Relaxed point defects in Lu2TiO5 (Ama2)

Each is one defect in a periodic cell, named by the atoms that it adds and removes. Nearby atoms may have rearranged, and its site needn't be the most stable one. Unless it was free, the lattice is the bulk crystal's, which may come from another functional.

Ti in place of one O atom (Lu20O49Ti11, charge +1, atomic moments summing to 0.9 μB), loosely relaxed in r2SCAN:
80
Lattice="10.3034 0 0 0 -10.738 0 0 -5.369 -10.0594" pbc="T T T"
Lu 4.293 -14.631 -10.053
O 6.319 -15.432 -10.038
Ti 7.75 -14.246 -9.998
O 7.696 -8.247 -10.048
Ti 2.562 -7.301 -9.962
O 1.278 -5.93 -10.001
O 3.861 -5.937 -10.039
O 9.028 -10.25 -8.475
O 6.416 -10.229 -8.391
O 0.951 -13.902 -8.052
O 4.23 -13.874 -8.072
O 7.685 -13.682 -8.125
Lu 5.856 -12.301 -8.092
Lu 9.603 -12.303 -8.052
Lu 0.71 -9.246 -8.056
Lu 4.437 -9.227 -8.058
O 2.569 -7.871 -8.088
O 3.889 -11.292 -7.976
Ti 7.715 -8.711 -7.985
O 6.071 -7.58 -8.041
O 9.384 -7.624 -8.042
Ti 2.569 -12.613 -7.91
O 1.251 -11.3 -7.916
O 6.084 -12.962 -6.078
O 9.351 -12.993 -6.058
O 2.58 -13.209 -6.048
O 0.927 -8.551 -6.044
O 4.228 -8.546 -6.036
O 7.714 -8.303 -5.986
Lu 5.853 -6.926 -5.995
Lu 9.589 -6.934 -6.006
O 1.262 -5.95 -5.993
O 3.874 -5.939 -6.016
O 9.033 -4.86 -6.027
O 6.397 -4.85 -6.014
Lu 0.704 -3.88 -6.041
Lu 4.436 -3.866 -6.047
Ti 7.713 -3.532 -5.967
Ti 2.572 -7.271 -5.923
O 7.714 -2.974 -4.089
Lu 5.85 -12.298 -4.05
Lu 9.587 -12.307 -4.046
O 1.258 -11.329 -3.984
O 3.875 -11.317 -3.976
O 6.398 -10.225 -4.007
O 9.031 -10.235 -4.033
Lu 0.704 -9.256 -4.03
Lu 4.432 -9.241 -4.012
O 2.581 -7.843 -4.042
O 6.071 -7.607 -3.98
O 9.369 -7.632 -4.01
O 0.915 -3.189 -4.031
O 4.235 -3.184 -4.028
Ti 2.571 -12.647 -3.927
Ti 7.712 -8.902 -3.949
O 1.262 -5.945 -2.076
O 0.947 -8.561 -2.022
O 4.231 -8.536 -1.989
O 7.704 -8.338 -2.004
Lu 5.853 -6.972 -1.956
Lu 9.617 -6.969 -2.016
O 3.888 -5.942 -2.003
Lu 0.713 -3.886 -2.014
Lu 4.434 -3.874 -2.002
Ti 7.713 -3.388 -1.954
O 2.567 -2.506 -2.033
O 9.378 -2.269 -2.02
O 6.078 -2.224 -2.012
Ti 2.571 -7.257 -1.945
O 6.399 -4.9 -1.74
O 9.048 -4.919 -1.64
Ti 7.694 -4.948 -0.052
O 9.037 -10.236 -0.049
Lu 0.708 -9.229 -0.004
O 2.542 -7.806 -0.036
O 9.399 -7.616 0
O 0.95 -3.163 -0.011
O 4.234 -3.122 -0.006
Lu 5.832 -1.462 -0.002
Lu 9.637 -1.537 -0.009

Ti in place of one O atom (Lu20O49Ti11, charge +5, atomic moments summing to 0.9 μB), loosely relaxed in r2SCAN:
80
Lattice="10.3034 0 0 0 -10.738 0 0 -5.369 -10.0594" pbc="T T T"
O 6.362 -15.492 -10.024
O 2.586 -13.061 -9.997
O 1.077 -8.468 -10.001
O 4.243 -8.419 -10
O 7.789 -8.235 -10.016
Lu 9.672 -6.888 -10.04
Lu 5.906 -6.838 -10.015
Ti 4.637 -14.557 -9.92
Lu 0.677 -14.547 -9.928
O 6.274 -13.005 -9.941
O 9.225 -13 -9.908
Ti 2.642 -7.308 -9.811
Ti 2.615 -12.545 -8.165
O 4.297 -13.909 -8.142
O 0.995 -13.794 -7.98
Lu 5.839 -12.146 -8.022
Lu 9.73 -12.13 -7.966
O 1.332 -11.207 -8.045
O 3.947 -11.239 -8
O 6.485 -10.134 -8.037
O 9.104 -10.12 -7.988
Lu 0.767 -9.134 -7.963
Lu 4.519 -9.15 -7.969
Ti 7.789 -8.803 -8.005
O 2.645 -7.714 -7.983
O 6.149 -7.541 -8
O 9.445 -7.537 -8.005
O 6.313 -12.99 -6.101
Lu 4.526 -3.822 -6.069
O 2.679 -13.116 -6.004
O 9.281 -12.971 -6.046
O 4.27 -8.454 -5.98
O 1.038 -8.446 -5.977
O 7.799 -8.26 -5.993
Lu 5.927 -6.856 -5.97
Lu 9.67 -6.858 -5.971
O 1.336 -5.863 -5.95
O 3.96 -5.861 -5.974
Lu 0.765 -3.825 -6.009
Ti 2.652 -7.166 -5.851
O 9.118 -4.805 -5.87
O 6.469 -4.807 -5.826
Ti 7.793 -3.559 -5.572
Ti 2.66 -12.69 -4.152
Ti 7.798 -8.883 -4.152
O 6.485 -10.182 -4.15
O 9.118 -10.184 -4.099
Lu 5.927 -12.228 -3.998
Lu 9.688 -12.23 -3.969
Lu 0.727 -9.141 -4.009
Lu 4.581 -9.122 -4.003
O 1.051 -3.086 -4.01
O 4.284 -3.083 -4.036
O 2.672 -7.757 -3.917
O 6.149 -7.564 -3.932
O 9.455 -7.568 -3.93
O 1.393 -11.223 -3.756
O 7.787 -2.919 -3.847
O 3.941 -11.212 -3.73
O 7.776 -8.368 -2.064
Lu 0.806 -3.817 -1.97
Lu 4.498 -3.788 -1.977
O 2.67 -2.306 -1.985
O 6.124 -2.203 -1.973
O 9.485 -2.239 -1.977
Lu 2.708 -10.706 -1.906
O 1.27 -8.847 -1.917
Ti 2.618 -7.217 -1.917
Lu 5.89 -6.877 -1.911
Lu 9.55 -6.823 -1.933
O 1.244 -6.009 -1.921
O 3.944 -5.935 -1.932
O 6.47 -4.822 -1.853
O 9.111 -4.791 -1.905
O 4.212 -8.77 -1.823
Ti 7.771 -3.486 -1.814
Ti 7.767 -8.935 -0.334
O 1.364 -0.476 -0.14
O 3.931 -0.373 -0.087
O 9.05 -10.22 -0.022

Ti in place of one Lu atom (Lu39O100Ti21, charge +1), relaxed in r2SCAN:
160
Lattice="10.3034 5.369 6.0357 -10.3034 5.369 6.0357 0 -10.738 8.0475" pbc="T T T"
O 2.539 2.877 3.85
Lu 0.721 1.529 3.936
O 0.951 -3.149 3.99
Lu -0.71 -1.533 4.008
O -3.898 0.548 4.04
O -1.269 0.534 4.021
Lu 4.437 1.543 3.984
O -4.216 3.145 4.004
O -0.916 3.123 3.974
O 6.091 3.147 3.996
Ti 2.58 -1.846 4.147
O 1.26 -0.539 4.057
Ti -2.572 1.853 4.12
Lu -0.724 -6.907 6.037
O 1.248 -5.96 6.015
Lu 0.709 -3.859 6.011
O 2.576 -2.429 5.999
O -4.222 -2.225 6.021
O -0.929 -2.248 6.013
O 0.962 2.211 5.981
O 4.194 2.237 5.998
O -6.14 2.256 6.016
O -2.565 2.435 5.978
O 7.749 2.482 5.989
Lu -4.414 3.847 6.018
Lu -0.693 3.825 5.997
Lu 5.862 3.836 6.009
O -6.395 4.834 6.048
O 1.269 4.823 6.041
O 3.901 4.834 6.023
O -9.024 5.104 6.038
O -1.269 -4.841 6.081
Ti -2.58 -3.504 6.136
Ti -7.681 3.534 6.14
Ti 2.572 3.499 6.147
Ti 0.597 -9.253 8.027
O -0.907 -7.623 8.021
O 0.949 -3.157 8.022
O 4.224 -3.126 8.024
O -2.581 -2.93 8.004
Lu -4.446 -1.523 8.037
Lu -0.7 -1.539 8.027
Lu 5.866 -1.515 8.026
O -3.893 0.55 8.044
O 6.418 0.56 8.037
Lu -5.859 1.541 8.039
Lu 0.716 1.54 8.025
Lu 4.437 1.547 8.029
O -7.723 2.991 7.981
O 2.569 2.959 7.993
O -4.212 3.144 8.025
O -0.925 3.145 8.02
O 6.077 3.152 8.023
O 9.376 3.179 8.011
Ti 2.579 -1.856 8.149
O -6.421 -0.53 8.13
O 1.264 -0.539 8.075
O 3.891 -0.528 8.074
O -1.258 0.539 8.066
Ti -2.563 1.863 8.148
Ti 7.729 1.882 8.124
O 0.848 -8.66 9.835
O -2.585 -8.292 9.986
Ti 2.606 -7.239 10.035
Lu -4.441 -6.892 10.05
Lu -0.717 -6.915 10.016
O 1.25 -5.964 10.041
O 3.887 -5.915 10.004
Lu 0.712 -3.865 10.037
Lu 4.45 -3.833 10.033
O 2.579 -2.441 10.02
O -4.216 -2.227 10.04
O -0.924 -2.247 10.031
O 6.094 -2.22 10.03
O -6.094 2.231 10.039
O 0.948 2.241 10.047
O 4.196 2.239 10.046
O -2.563 2.438 10.015
O 7.729 2.443 10.003
Lu -4.431 3.849 10.044
Lu 5.859 3.842 10.044
Lu -0.701 3.85 10.047
Lu 4.436 6.915 10.031
O 2.585 8.331 10
O -0.928 8.548 10.041
O -3.895 -4.825 10.073
O -1.268 -4.846 10.055
O 6.418 -4.823 10.081
Lu -5.865 -3.836 10.052
Ti -2.573 -3.508 10.145
O -7.767 -2.438 10.092
O -6.406 4.835 10.079
O 3.889 4.843 10.095
O 1.265 4.858 10.13
O -3.877 5.921 10.08
O -1.247 5.932 10.089
Lu 0.715 6.939 10.051
Ti -2.568 7.247 10.15
Ti 2.57 3.526 10.197
O 0.946 -3.151 12.044
O 4.232 -3.142 12.046
O -2.569 -2.936 12.016
O 7.72 -2.918 12.034
Lu -0.699 -1.538 12.044
Lu 5.854 -1.519 12.033
O 0.942 7.753 12.044
Lu -0.699 9.28 12.045
O -6.089 -3.127 12.055
Lu -4.426 -1.529 12.057
O 1.268 -0.541 12.1
O 3.886 -0.536 12.088
O -3.885 0.544 12.072
O -1.255 0.54 12.094
O 6.405 0.549 12.083
Lu -5.85 1.539 12.058
Lu 0.716 1.537 12.078
Lu 4.431 1.541 12.065
O 2.57 2.955 12.057
O -4.204 3.142 12.052
O -0.929 3.146 12.062
O -9.431 -3.278 12.24
Ti -7.709 -1.862 12.197
Ti 2.577 -1.867 12.158
O -6.424 -0.541 12.175
Ti -2.563 1.863 12.169
O 2.593 -2.455 14.036
Lu 0.709 6.935 14.047
O -3.887 -4.828 14.081
O -1.257 -4.842 14.088
O 6.504 -4.841 14.092
O 9.185 -4.717 14.054
Lu -5.866 -3.84 14.055
Lu 0.719 -3.844 14.065
Lu 4.458 -3.847 14.056
O -7.76 -2.462 14.061
O -4.194 -2.232 14.053
O -0.93 -2.238 14.051
O 6.111 -2.222 14.053
O 0.943 2.228 14.105
O 4.186 2.243 14.082
O -2.565 2.435 14.055
Lu -0.704 3.848 14.082
O 1.265 4.85 14.08
O -1.251 5.932 14.085
Ti -2.563 -3.511 14.167
Ti 7.702 -3.433 14.15
Ti 2.562 3.516 14.215
O -6.042 -3.136 16.047
O -2.562 -2.936 16.05
O 0.939 -3.143 16.077
O 4.231 -3.144 16.062
Lu -4.418 -1.535 16.066
Lu -0.704 -1.53 16.064
O 1.267 -0.537 16.079
O 3.893 -0.538 16.102
O -1.263 0.541 16.116
Lu 0.711 1.531 16.143
O -0.911 3.137 16.096
Ti 2.58 -1.858 16.168
Ti -2.573 1.863 16.174

Lu in place of one Ti atom (Lu41O100Ti19, charge -1), loosely relaxed in r2SCAN:
160
Lattice="10.3034 5.369 6.0357 -10.3034 5.369 6.0357 0 -10.738 8.0475" pbc="T T T"
O 0.903 -3.148 3.98
Lu -0.71 -1.53 4.008
O 1.27 -0.553 4.048
O -1.261 0.543 4.047
O -3.89 0.552 4.047
Lu 0.716 1.52 4.021
Lu 4.436 1.519 4.021
O 2.576 2.935 3.998
O -0.934 3.138 4.007
O 6.086 3.138 4.007
O -4.212 3.153 4
Ti 2.576 -1.902 4.063
Ti -2.573 1.872 4.12
O 2.576 -2.557 5.898
Lu -0.711 -6.903 6.019
O 1.258 -5.913 6.048
O -1.297 -4.847 6.015
Lu 0.666 -3.852 6.009
O -4.224 -2.221 6.014
O -0.973 -2.225 6.012
O -6.095 2.24 6.004
O 0.928 2.25 6.012
O 4.224 2.25 6.012
O -2.581 2.453 5.983
O 7.733 2.453 5.983
Lu -4.442 3.85 6.014
Lu -0.71 3.851 6.016
Lu 5.862 3.851 6.015
O -9.037 4.838 6.037
O -6.419 4.838 6.037
O 1.264 4.841 6.048
O 3.887 4.841 6.048
Ti -2.593 -3.499 6.131
Ti -7.728 3.511 6.104
Ti 2.576 3.511 6.119
Lu 0.714 -9.198 8.036
O -0.926 -7.589 8.034
O 0.762 -3.222 8.036
O 4.391 -3.222 8.036
O -2.609 -2.958 8.004
Lu -4.449 -1.53 8.027
Lu -0.752 -1.508 8.034
Lu 5.904 -1.509 8.033
O -6.419 -0.541 8.046
O 1.096 -0.442 8.032
O 4.056 -0.442 8.025
Lu -5.858 1.531 8.014
Lu 0.678 1.569 8.031
Lu 4.475 1.569 8.03
O -7.727 2.94 8.001
O 2.576 2.955 8.002
O -4.233 3.162 8.019
O -0.97 3.186 8.025
O 6.122 3.187 8.025
O 9.385 3.162 8.019
Lu 2.576 -1.897 8.057
O -3.913 0.547 8.051
O -1.325 0.577 8.06
O 6.477 0.577 8.062
Ti -2.592 1.888 8.141
Ti 7.744 1.888 8.142
O -2.57 -8.302 10.021
Lu -4.439 -6.888 10.043
Lu -5.874 -3.831 10.037
O -7.727 -2.423 10.008
O -4.23 -2.223 10.04
O -0.987 -2.224 10.049
O 6.138 -2.224 10.049
O -6.055 2.222 10.016
O 0.935 2.253 10.042
O 4.217 2.253 10.042
O -2.576 2.451 10.014
O 7.727 2.451 10.015
Lu -4.442 3.838 10.043
Lu -0.713 3.85 10.047
Lu 5.865 3.85 10.047
Lu 0.71 6.91 10.035
Lu 4.442 6.911 10.035
O 2.576 8.313 10.001
O -0.94 8.522 10.036
O 0.945 -8.522 10.052
Lu -0.709 -6.906 10.053
O 1.258 -5.918 10.093
O 3.893 -5.918 10.092
O 6.451 -4.851 10.125
O -3.913 -4.818 10.079
O -1.299 -4.85 10.125
Lu 0.674 -3.853 10.067
Lu 4.478 -3.853 10.068
Ti 2.576 3.513 10.135
O -6.423 4.816 10.083
O 1.264 4.845 10.064
O 3.888 4.845 10.064
O -3.891 5.912 10.081
O -1.261 5.921 10.083
Ti 2.576 -7.233 10.16
Ti -2.588 -3.501 10.162
O 2.576 -2.592 10.191
Ti -2.579 7.24 10.155
O -2.595 -2.936 12.041
O 7.746 -2.937 12.041
O 1.273 -0.556 12.044
O 3.878 -0.556 12.044
Lu -5.818 1.517 12.044
Lu 0.726 1.519 12.042
Lu 4.426 1.519 12.042
O 2.576 2.942 12.019
O -4.179 3.144 12.047
O -0.928 3.148 12.049
O 0.943 7.609 12.039
Lu -0.71 9.219 12.049
O -9.354 -3.146 12.053
O -6.102 -3.146 12.053
O 0.861 -3.141 12.08
O 4.29 -3.141 12.08
Ti 2.576 -1.911 12.082
Lu -4.442 -1.534 12.055
Lu -0.715 -1.527 12.059
Lu 5.866 -1.527 12.059
O -6.41 -0.544 12.083
O -3.855 0.522 12.051
O -1.238 0.551 12.079
O 6.391 0.551 12.08
Ti -7.728 -1.858 12.165
Ti -2.558 1.869 12.166
O 2.576 -2.479 14.032
O -2.543 2.41 14.039
Lu 0.706 6.9 14.05
O -3.898 -4.819 14.098
O -1.271 -4.819 14.103
O 6.423 -4.819 14.101
O 9.05 -4.819 14.097
Lu -5.866 -3.829 14.072
Lu 0.71 -3.832 14.075
Lu 4.441 -3.832 14.075
O -7.727 -2.416 14.052
O -4.227 -2.22 14.07
O -0.962 -2.211 14.071
O 6.113 -2.211 14.071
O 0.945 2.224 14.053
O 4.207 2.223 14.053
Lu -0.703 3.839 14.063
O 1.267 4.828 14.082
O -1.239 5.916 14.086
Ti -2.577 -3.495 14.177
Ti 7.729 -3.495 14.177
Ti 2.576 3.503 14.159
O -6.097 -3.153 16.087
O 0.927 -3.127 16.077
O 4.226 -3.127 16.078
O -2.582 -2.933 16.057
Ti 2.576 -1.866 16.148
Lu -4.443 -1.537 16.088
Lu -0.713 -1.519 16.078
O 1.268 -0.536 16.08
O 3.884 -0.535 16.08
O -1.238 0.551 16.113
Lu 0.723 1.538 16.073
O -0.922 3.146 16.075
Ti -2.564 1.867 16.197
